Relaxed crystal structures

WHg7As8P8 (P1), relaxed in r2SCAN+rVV10:
{"group": "P1", "cell": {"a": 8.966, "b": 9.047, "c": 8.028, "alpha": 108.71, "beta": 108.2, "gamma": 97.95}, "sites": [["W", "1a", 0.2127, -0.0357, 0.0018], ["Hg", "1a", 0.4898, 0.1357, -0.0106], ["Hg", "1a", 0.7876, 0.3278, 0.0009], ["Hg", "1a", 0.1517, 0.2624, -0.0035], ["Hg", "1a", 0.7147, 0.6484, 0.0069], ["Hg", "1a", 1.0705, 0.6837, 0.0243], ["Hg", "1a", 0.4464, 0.7963, 0.0064], ["Hg", "1a", 0.903, 0.9868, 0.0129], ["As", "1a", 0.1999, 0.1872, 0.5612], ["As", "1a", 0.5506, 0.3021, 0.5448], ["As", "1a", 0.9499, 0.4387, 0.6028], ["As", "1a", 0.3224, 0.5563, 0.5754], ["As", "1a", 0.6896, 0.6937, 0.5998], ["As", "1a", 0.0915, 0.8383, 0.6461], ["As", "1a", 0.4356, 0.9447, 0.5537], ["As", "1a", 0.817, 0.0716, 0.5901], ["P", "1a", 0.3201, 0.07, 0.3308], ["P", "1a", 0.7256, 0.214, 0.3943], ["P", "1a", 0.0832, 0.3401, 0.3954], ["P", "1a", 0.4684, 0.4681, 0.3795], ["P", "1a", 0.8621, 0.6075, 0.444], ["P", "1a", 0.2135, 0.7198, 0.4239], ["P", "1a", 0.5998, 0.8341, 0.4022], ["P", "1a", 0.976, 0.9622, 0.4266]]}

ReHg8As7P8 (P1), relaxed in r2SCAN+rVV10:
{"group": "P1", "cell": {"a": 9.296, "b": 9.219, "c": 8.954, "alpha": 123.17, "beta": 107.42, "gamma": 98.22}, "sites": [["Hg", "1a", 0.0059, 0.9992, 0.0009], ["Hg", "1a", 0.322, 0.0964, -0.0491], ["Hg", "1a", 0.7585, 0.6516, 0.0583], ["Hg", "1a", 0.0994, 0.3399, -0.0411], ["Hg", "1a", 0.4401, 0.4612, -0.0265], ["Hg", "1a", 1.0636, 0.7011, 0.041], ["Hg", "1a", 0.3563, 0.7969, 0.0001], ["Hg", "1a", 0.6756, 0.9333, -0.0101], ["Re", "1a", 0.187, 0.1288, 0.6469], ["As", "1a", 0.5556, 0.2252, 0.5959], ["As", "1a", 0.9034, 0.3376, 0.5682], ["As", "1a", 0.2888, 0.4624, 0.5642], ["As", "1a", 0.6614, 0.5669, 0.5555], ["As", "1a", 0.022, 0.6775, 0.5583], ["As", "1a", 0.4075, 0.8212, 0.5749], ["As", "1a", 0.7818, -0.0301, 0.61], ["P", "1a", 0.3091, -0.0211, 0.4575], ["P", "1a", 0.6835, 0.0551, 0.402], ["P", "1a", 0.0735, 0.1956, 0.4399], ["P", "1a", 0.4272, 0.2963, 0.3844], ["P", "1a", 0.7791, 0.4009, 0.3456], ["P", "1a", 0.1646, 0.5499, 0.365], ["P", "1a", 0.5485, 0.681, 0.3881], ["P", "1a", 0.9602, 0.868, 0.4715]]}

MoHg8As7P8 (P1), relaxed in r2SCAN+rVV10:
{"group": "P1", "cell": {"a": 9.181, "b": 9.124, "c": 8.762, "alpha": 118.96, "beta": 106.86, "gamma": 97.98}, "sites": [["Hg", "1a", 0.0059, 0.9992, 0.0009], ["Hg", "1a", 0.3438, 0.1255, -0.0245], ["Hg", "1a", 0.6846, 0.0828, -0.0023], ["Hg", "1a", 0.0781, 0.3463, -0.0325], ["Hg", "1a", 0.4139, 0.4892, -0.0159], ["Hg", "1a", 0.9718, 0.6672, 0.029], ["Hg", "1a", 0.2982, 0.8102, 0.0159], ["Hg", "1a", 0.6616, 0.754, 0.0109], ["Mo", "1a", 0.1814, 0.1567, 0.6602], ["As", "1a", 0.5448, 0.2542, 0.606], ["As", "1a", 0.9018, 0.3692, 0.575], ["As", "1a", 0.2788, 0.4921, 0.5718], ["As", "1a", 0.652, 0.6053, 0.5615], ["As", "1a", 0.0242, 0.7228, 0.567], ["As", "1a", 0.3963, 0.8465, 0.5639], ["As", "1a", 0.7772, -0.0087, 0.5947], ["P", "1a", 0.3052, 0.0101, 0.4415], ["P", "1a", 0.678, 0.1069, 0.4092], ["P", "1a", 0.0647, 0.2318, 0.4297], ["P", "1a", 0.4277, 0.3452, 0.4006], ["P", "1a", 0.7888, 0.4646, 0.3705], ["P", "1a", 0.1628, 0.5895, 0.3711], ["P", "1a", 0.5466, 0.7234, 0.3848], ["P", "1a", 0.9451, 0.8869, 0.4399]]}

TcHg8As7P8 (P1), relaxed in r2SCAN+rVV10:
{"group": "P1", "cell": {"a": 9.258, "b": 9.19, "c": 9.129, "alpha": 123.74, "beta": 107.54, "gamma": 98.26}, "sites": [["Hg", "1a", 0.0059, 0.9992, 0.0009], ["Hg", "1a", 0.3257, 0.0963, -0.0491], ["Hg", "1a", 0.6748, -0.0776, -0.0075], ["Hg", "1a", 0.0992, 0.3392, -0.0387], ["Hg", "1a", 0.4411, 0.4629, -0.0216], ["Hg", "1a", 1.0673, 0.7031, 0.0445], ["Hg", "1a", 0.3557, 0.7959, 0.0002], ["Hg", "1a", 0.765, 0.646, 0.0624], ["Tc", "1a", 0.1859, 0.1243, 0.6468], ["As", "1a", 0.5525, 0.2206, 0.5987], ["As", "1a", 0.905, 0.3321, 0.5712], ["As", "1a", 0.2861, 0.4553, 0.5672], ["As", "1a", 0.6601, 0.5621, 0.5585], ["As", "1a", 0.0221, 0.6748, 0.5611], ["As", "1a", 0.408, 0.8194, 0.5803], ["As", "1a", 0.7821, -0.035, 0.6108], ["P", "1a", 0.3048, -0.0309, 0.4576], ["P", "1a", 0.6806, 0.0486, 0.407], ["P", "1a", 0.0687, 0.1821, 0.4359], ["P", "1a", 0.4234, 0.2881, 0.3881], ["P", "1a", 0.7776, 0.3933, 0.3513], ["P", "1a", 0.1636, 0.5427, 0.3708], ["P", "1a", 0.5455, 0.6733, 0.3919], ["P", "1a", 0.9574, 0.8597, 0.47]]}

MoHg8As7P8 (P1), relaxed in r2SCAN:
{"group": "P1", "cell": {"a": 9.129, "b": 9.145, "c": 8.472, "alpha": 109.5, "beta": 109.15, "gamma": 98.33}, "sites": [["Hg", "1a", 0.0059, 0.9992, 0.0009], ["Hg", "1a", 0.4623, 0.1684, -0.0585], ["Hg", "1a", 0.8202, 0.3056, 0.0001], ["Hg", "1a", 0.1407, 0.3031, -0.0516], ["Hg", "1a", 0.4554, 0.5481, -0.0439], ["Hg", "1a", 0.8514, 0.6589, -0.0013], ["Hg", "1a", 0.2662, 0.8128, -0.0105], ["Hg", "1a", 0.6455, 0.9175, -0.0103], ["Mo", "1a", 0.2462, 0.2367, 0.6419], ["As", "1a", 0.5885, 0.3408, 0.5716], ["As", "1a", 0.9675, 0.4697, 0.5864], ["As", "1a", 0.3413, 0.5962, 0.5637], ["As", "1a", 0.7075, 0.7099, 0.5535], ["As", "1a", 0.0927, 0.8368, 0.5669], ["As", "1a", 0.4607, 0.9495, 0.5427], ["As", "1a", 0.8278, 0.0774, 0.5558], ["P", "1a", 0.354, 0.1203, 0.4115], ["P", "1a", 0.7384, 0.2395, 0.3972], ["P", "1a", 0.1255, 0.3597, 0.4332], ["P", "1a", 0.4802, 0.4768, 0.3859], ["P", "1a", 0.8628, 0.6031, 0.3943], ["P", "1a", 0.2246, 0.7275, 0.3742], ["P", "1a", 0.6034, 0.8413, 0.3615], ["P", "1a", 1.0082, 1.0059, 0.42]]}

MnHg8As7P8 (Cm), relaxed in r2SCAN+rVV10:
{"group": "Cm", "cell": {"a": 12.083, "b": 13.907, "c": 7.705, "beta": 120.14}, "sites": [["Mn", "2a", 0, 0, 0], ["Hg", "2a", 0.219, 0, 0.6316], ["Hg", "2a", 0.7336, 0, 0.6624], ["Hg", "4b", 0.2108, 0.2464, 0.6387], ["Hg", "4b", 0.4636, 0.1204, 0.6394], ["Hg", "4b", 0.4772, 0.3792, 0.6578], ["As", "2a", 0.5195, 0, 0.0589], ["As", "4b", 0.0159, 0.2494, 0.0526], ["As", "4b", 0.2635, 0.3725, 0.0493], ["As", "4b", 0.2731, 0.1248, 0.0554], ["P", "2a", 0.2344, 0, 0.2184], ["P", "2a", 0.7465, 0, 0.2419], ["P", "4b", 0.001, 0.3741, 0.2499], ["P", "4b", 0.243, 0.2476, 0.2432], ["P", "4b", 0.4863, 0.3779, 0.2216]]}

FeHg7As8P8 (P1), relaxed in r2SCAN+rVV10:
{"group": "P1", "cell": {"a": 9.019, "b": 9.124, "c": 7.832, "alpha": 108.48, "beta": 108.78, "gamma": 97.9}, "sites": [["Fe", "1a", -0.4122, 0.0826, -0.0015], ["Hg", "1a", 0.2725, 0.1292, 0.002], ["Hg", "1a", 0.887, 0.0586, -0.0151], ["Hg", "1a", 0.2821, 0.5033, -0.0036], ["Hg", "1a", 0.5778, 0.3704, -0.0163], ["Hg", "1a", 0.9449, 0.4389, 0.0009], ["Hg", "1a", 0.0686, 0.7852, 0.0021], ["Hg", "1a", 0.4277, 0.8241, 0.0128], ["As", "1a", 0.1935, 0.1882, 0.5654], ["As", "1a", 0.5867, 0.3081, 0.557], ["As", "1a", 0.9349, 0.4195, 0.5282], ["As", "1a", 0.3323, 0.5575, 0.5874], ["As", "1a", 0.7137, 0.6883, 0.5979], ["As", "1a", 0.0771, 0.8192, 0.588], ["As", "1a", 0.4738, 0.961, 0.6397], ["As", "1a", 0.8259, 0.0717, 0.5547], ["P", "1a", 0.3613, 0.0832, 0.4111], ["P", "1a", 0.7035, 0.1908, 0.3225], ["P", "1a", 0.1058, 0.3342, 0.3646], ["P", "1a", 0.4784, 0.4681, 0.3921], ["P", "1a", 0.8463, 0.598, 0.3821], ["P", "1a", 0.2483, 0.7305, 0.4284], ["P", "1a", 0.6046, 0.8469, 0.4293], ["P", "1a", 0.9741, 0.9519, 0.3771]]}

CoHg8As7P8 (P1), relaxed in r2SCAN+rVV10:
{"group": "P1", "cell": {"a": 9.114, "b": 9.062, "c": 8.595, "alpha": 120.58, "beta": 105.37, "gamma": 97.78}, "sites": [["Hg", "1a", 0.0059, 0.9992, 0.0009], ["Hg", "1a", 0.3307, 0.0996, -0.062], ["Hg", "1a", 0.6726, 0.0429, -0.0138], ["Hg", "1a", 0.0959, 0.3248, -0.0589], ["Hg", "1a", 0.4245, 0.4497, -0.0587], ["Hg", "1a", 1.0265, 0.68, 0.0294], ["Hg", "1a", 0.3471, 0.8109, 0.0152], ["Hg", "1a", 0.7031, 0.718, 0.01], ["Co", "1a", 0.1941, 0.1384, 0.6508], ["As", "1a", 0.5584, 0.2358, 0.5974], ["As", "1a", 0.9166, 0.3519, 0.5671], ["As", "1a", 0.2917, 0.4703, 0.5573], ["As", "1a", 0.6652, 0.5834, 0.5457], ["As", "1a", 0.0419, 0.7063, 0.5611], ["As", "1a", 0.4081, 0.8232, 0.5472], ["As", "1a", 0.7944, -0.0226, 0.5936], ["P", "1a", 0.3115, 0.002, 0.4468], ["P", "1a", 0.6973, 0.0829, 0.3986], ["P", "1a", 0.0914, 0.2037, 0.4386], ["P", "1a", 0.4439, 0.3184, 0.383], ["P", "1a", 0.8107, 0.442, 0.3538], ["P", "1a", 0.1757, 0.5613, 0.3505], ["P", "1a", 0.5667, 0.7019, 0.3663], ["P", "1a", 0.9831, 0.8898, 0.4523]]}

CoHg8As7P8 (P1), relaxed in r2SCAN:
{"group": "P1", "cell": {"a": 9.095, "b": 9.071, "c": 8.969, "alpha": 121.43, "beta": 103.26, "gamma": 98.25}, "sites": [["Hg", "1a", 0.0059, 0.9992, 0.0009], ["Hg", "1a", 0.348, 0.1194, -0.0969], ["Hg", "1a", 0.7903, 0.4141, -0.0087], ["Hg", "1a", 0.084, 0.318, -0.0808], ["Hg", "1a", 0.4105, 0.483, -0.0822], ["Hg", "1a", 0.7288, 0.7406, -0.0008], ["Hg", "1a", 0.3075, 0.8338, 0.01], ["Hg", "1a", 0.6659, 1.0566, -0.0177], ["Co", "1a", 0.1928, 0.1585, 0.6338], ["As", "1a", 0.5434, 0.2517, 0.5635], ["As", "1a", 0.9238, 0.3918, 0.5921], ["As", "1a", 0.2971, 0.4985, 0.5512], ["As", "1a", 0.656, 0.6067, 0.5275], ["As", "1a", 0.0485, 0.7405, 0.5583], ["As", "1a", 0.4115, 0.8452, 0.525], ["As", "1a", 0.787, -0.0145, 0.5605], ["P", "1a", 0.3035, 0.0136, 0.4237], ["P", "1a", 0.7091, 0.1151, 0.3982], ["P", "1a", 0.0922, 0.2372, 0.448], ["P", "1a", 0.4385, 0.3368, 0.3626], ["P", "1a", 0.8278, 0.4694, 0.3789], ["P", "1a", 0.183, 0.5863, 0.3546], ["P", "1a", 0.5669, 0.7116, 0.3406], ["P", "1a", 0.9864, 0.9058, 0.4329]]}

RuHg7As8P8 (P1), relaxed in r2SCAN+rVV10:
{"group": "P1", "cell": {"a": 9.11, "b": 9.112, "c": 7.965, "alpha": 108.82, "beta": 109.38, "gamma": 99.05}, "sites": [["Ru", "1a", 0.2142, -0.0399, 0.0069], ["Hg", "1a", 0.4361, 0.1898, -0.0044], ["Hg", "1a", 0.7618, 0.3167, -0.0004], ["Hg", "1a", 0.0269, 0.1551, 0.0108], ["Hg", "1a", 0.6677, 0.6094, 0.0025], ["Hg", "1a", 0.9963, 0.7275, 0.0165], ["Hg", "1a", 0.4107, 0.7748, 0.0049], ["Hg", "1a", 0.7174, 0.9649, 0.0047], ["As", "1a", 0.2053, 0.1842, 0.5615], ["As", "1a", 0.5503, 0.3027, 0.543], ["As", "1a", 0.9551, 0.444, 0.6158], ["As", "1a", 0.3274, 0.5638, 0.5798], ["As", "1a", 0.6945, 0.6916, 0.5995], ["As", "1a", 0.0944, 0.8402, 0.6494], ["As", "1a", 0.4391, 0.9477, 0.5599], ["As", "1a", 0.8187, 0.0727, 0.5854], ["P", "1a", 0.3208, 0.0659, 0.3304], ["P", "1a", 0.7236, 0.2181, 0.392], ["P", "1a", 0.0876, 0.3425, 0.4073], ["P", "1a", 0.4638, 0.4649, 0.3742], ["P", "1a", 0.8655, 0.6048, 0.4457], ["P", "1a", 0.2094, 0.7219, 0.4241], ["P", "1a", 0.5954, 0.833, 0.4028], ["P", "1a", 0.9748, 0.9591, 0.4258]]}

NiHg7As8P8 (P1), relaxed in r2SCAN+rVV10:
{"group": "P1", "cell": {"a": 9.005, "b": 9.041, "c": 8.113, "alpha": 105.98, "beta": 105.03, "gamma": 98.41}, "sites": [["Ni", "1a", 0.286, 0.0294, 0.1105], ["Hg", "1a", 0.4878, 0.2038, 0.0135], ["Hg", "1a", 0.819, 0.3472, 0.0021], ["Hg", "1a", 0.1035, 0.1967, -0.002], ["Hg", "1a", 0.3108, 0.4962, 0.0011], ["Hg", "1a", 0.6996, 0.6536, 0.0043], ["Hg", "1a", 0.0389, 0.7965, 0.0055], ["Hg", "1a", 0.4317, 0.8245, -0.0081], ["As", "1a", 0.1917, 0.1828, 0.573], ["As", "1a", 0.5641, 0.3114, 0.5838], ["As", "1a", 0.9489, 0.4425, 0.6016], ["As", "1a", 0.3143, 0.562, 0.5732], ["As", "1a", 0.692, 0.6924, 0.5885], ["As", "1a", 0.0687, 0.8132, 0.5735], ["As", "1a", 0.4361, 0.9329, 0.5657], ["As", "1a", 0.8165, 0.0586, 0.5829], ["P", "1a", 0.3498, 0.094, 0.3858], ["P", "1a", 0.7335, 0.2266, 0.4187], ["P", "1a", 0.0955, 0.3453, 0.409], ["P", "1a", 0.4819, 0.4713, 0.4076], ["P", "1a", 0.8529, 0.5931, 0.4173], ["P", "1a", 0.2221, 0.7142, 0.3904], ["P", "1a", 0.6026, 0.8412, 0.4004], ["P", "1a", 0.9716, 0.9696, 0.3988]]}

CuHg8As8P7 (Cm), relaxed in r2SCAN+rVV10:
{"group": "Cm", "cell": {"a": 12.115, "b": 13.922, "c": 7.667, "beta": 121.45}, "sites": [["Cu", "2a", 0, 0, 0], ["Hg", "2a", 0.0501, 0, 0.6759], ["Hg", "2a", 0.532, 0, 0.6544], ["Hg", "4b", 0.0614, 0.2419, 0.6554], ["Hg", "4b", 0.2897, 0.1207, 0.6537], ["Hg", "4b", 0.3135, 0.3827, 0.678], ["As", "2a", 0.2349, 0, 0.2254], ["As", "2a", 0.7514, 0, 0.2535], ["As", "4b", 0.0086, 0.373, 0.2687], ["As", "4b", 0.2505, 0.2473, 0.2648], ["As", "4b", 0.486, 0.3802, 0.2203], ["P", "2a", 0.5221, 0, 0.0742], ["P", "4b", 0.0209, 0.2504, 0.0656], ["P", "4b", 0.2614, 0.3707, 0.0578], ["P", "4b", 0.279, 0.1262, 0.0727]]}
